Relaxed surfaces of AgGaSeS (I212121)

Miller indices refer to the conventional cell with roughly a = 5.8 Å, b = 6.0 Å, c = 10.7 Å. A slab's termination, or an adsorbate's site, needn't be the most stable one. Unless it was free, the lattice is the bulk crystal's, which may come from another functional.

A (011) slab (6 Ag, 6 Ga, 6 S and 6 Se atoms), relaxed in r2SCAN with the first 10 atoms held:
24
Lattice="5.7661 0 0 2.8831 6.1296 0 0 0 29.0764" pbc="T T F"
S 1.442 2.788 11.426
Ag 2.883 4.64 12.425
Se 4.189 0.591 12.976
Ag 5.766 2.671 13.527
S 4.325 4.523 14.526
Ga 2.883 0.136 14.946
Se 1.577 2.053 15.589
Ga 2.883 3.971 16.231
S 7.208 5.713 16.651
Ag 5.766 1.435 17.65
Se 6.584 3.867 7.426
Ag 2.815 2.563 7.993
Ag 8.286 5.366 8.673
S 4.427 1.51 9.369
Ga 5.856 3.35 9.628
Se 4.486 5.228 10.373
Ga 2.871 1.049 11.018
Se 4.171 3.511 18.2
Ag 6.032 5.341 18.879
S 1.577 1.14 19.621
Ga 2.904 3.001 20.199
Ga 5.458 0.756 20.748
Se 7.338 4.788 21.092
S 4.41 2.393 21.754

A (102) slab (12 Ag, 12 Ga, 12 S and 12 Se atoms), relaxed in r2SCAN:
48
Lattice="5.9879 0 0 0 15.7299 0 0 0 24.5097" pbc="T T F"
Se 5.979 3.126 6.763
S 0.342 6.788 7.203
S 5.664 14.523 7.242
Se 0.013 10.552 7.454
Ag 0.906 0.894 7.701
Ga 1.119 4.763 7.855
Ga 1.203 8.652 8.073
Ag 1.282 12.89 8.075
Ag 4.887 2.657 9.1
Ag 4.623 6.293 9.053
Se 3.209 8.612 9.248
Ga 4.602 14.529 9.166
Se 3.04 0.695 9.319
S 2.776 4.577 9.353
Ga 4.546 10.68 9.371
S 3.323 12.571 9.391
Ag 1.446 12.371 11.136
Ga 1.577 0.631 11.234
Se 5.967 14.561 11.205
S 0.297 2.577 11.265
Ga 1.569 4.478 11.322
Se 0.085 6.393 11.317
Ag 1.593 8.627 11.347
S 5.773 10.412 11.3
S 2.779 0.5 13.21
Ag 4.587 2.286 13.163
Se 3.079 4.52 13.193
Ga 4.562 6.434 13.188
S 3.291 8.336 13.245
Ga 4.571 10.282 13.276
Se 2.973 12.082 13.305
Ag 4.44 14.272 13.374
Ga 1.553 0.233 15.139
S 0.329 14.071 15.119
S 5.77 6.336 15.157
Se 0.046 10.218 15.191
Se 0.215 2.301 15.262
Ga 1.608 12.114 15.343
Ag 1.893 8.255 15.41
Ag 1.629 4.619 15.457
Ga 4.197 2.261 16.436
Ag 4.276 13.753 16.434
Ga 4.113 6.149 16.654
Ag 3.9 10.019 16.809
Se 3.007 0.36 17.056
S 3.336 4.124 17.307
S 2.671 12.12 17.267
Se 2.985 7.787 17.747

A (110) slab (6 Ag, 6 Ga, 6 S and 6 Se atoms), relaxed in r2SCAN with the first 8 atoms held:
24
Lattice="6.7738 0 0 -1.6731 6.564 0 0 0 25.0749" pbc="T T F"
Se 3.895 0.653 11.353
Ag -0.326 1.42 11.451
Se -0.213 4.084 11.549
Ga 2.077 4.817 11.451
S 3.191 4.106 13.334
Ag 2.684 1.614 13.528
Ga 5.381 4.782 13.528
S 0.394 0.507 13.721
Se -0.286 3.94 6.716
Se 4.011 0.977 7.362
Ga 6.114 1.994 7.862
Ag 1.744 4.998 7.858
Ag -1.169 4.682 9.065
S 0.7 0.796 9.211
Ga 2.867 1.602 9.372
S 3.115 3.883 9.625
Se -0.369 3.798 15.463
Ga 6.168 1.401 15.602
Se 3.909 0.547 15.692
Ag 2.279 4.348 15.757
Ga 2.499 1.778 17.149
Ag 4.826 4.899 17.268
S 0.492 0.788 17.499
S 2.86 3.677 18.123

A (101) slab (6 Ag, 6 Ga, 6 S and 6 Se atoms), relaxed in r2SCAN with the first 10 atoms held:
24
Lattice="5.9879 0 0 -2.9939 6.0763 0 0 0 28.9725" pbc="T T F"
Ag -1.497 3.715 11.621
Se 2.994 1.606 12.276
Ga 1.497 5.866 12.78
S 0.279 4.024 13.425
Ga 1.497 2.183 14.07
Se 0 0.367 14.575
Ag -1.497 4.334 15.23
S 2.715 2.656 15.963
Ag 4.491 0.979 16.697
Se 0 4.946 17.351
Se 3.038 4.39 7.242
S 3.209 0.641 8.207
Ga 4.126 2.672 8.343
Ga 1.506 4.99 8.951
Se 0.103 3.051 9.564
Ag 1.575 0.846 10.127
S 2.696 5.385 10.894
Ga 1.509 3.151 17.859
S 0.301 1.294 18.497
Ga -1.407 5.585 19.235
Se 3.124 3.641 19.61
Ag 4.287 1.269 19.955
Ag 1.294 4.672 20.903
S 2.47 0.058 21.211
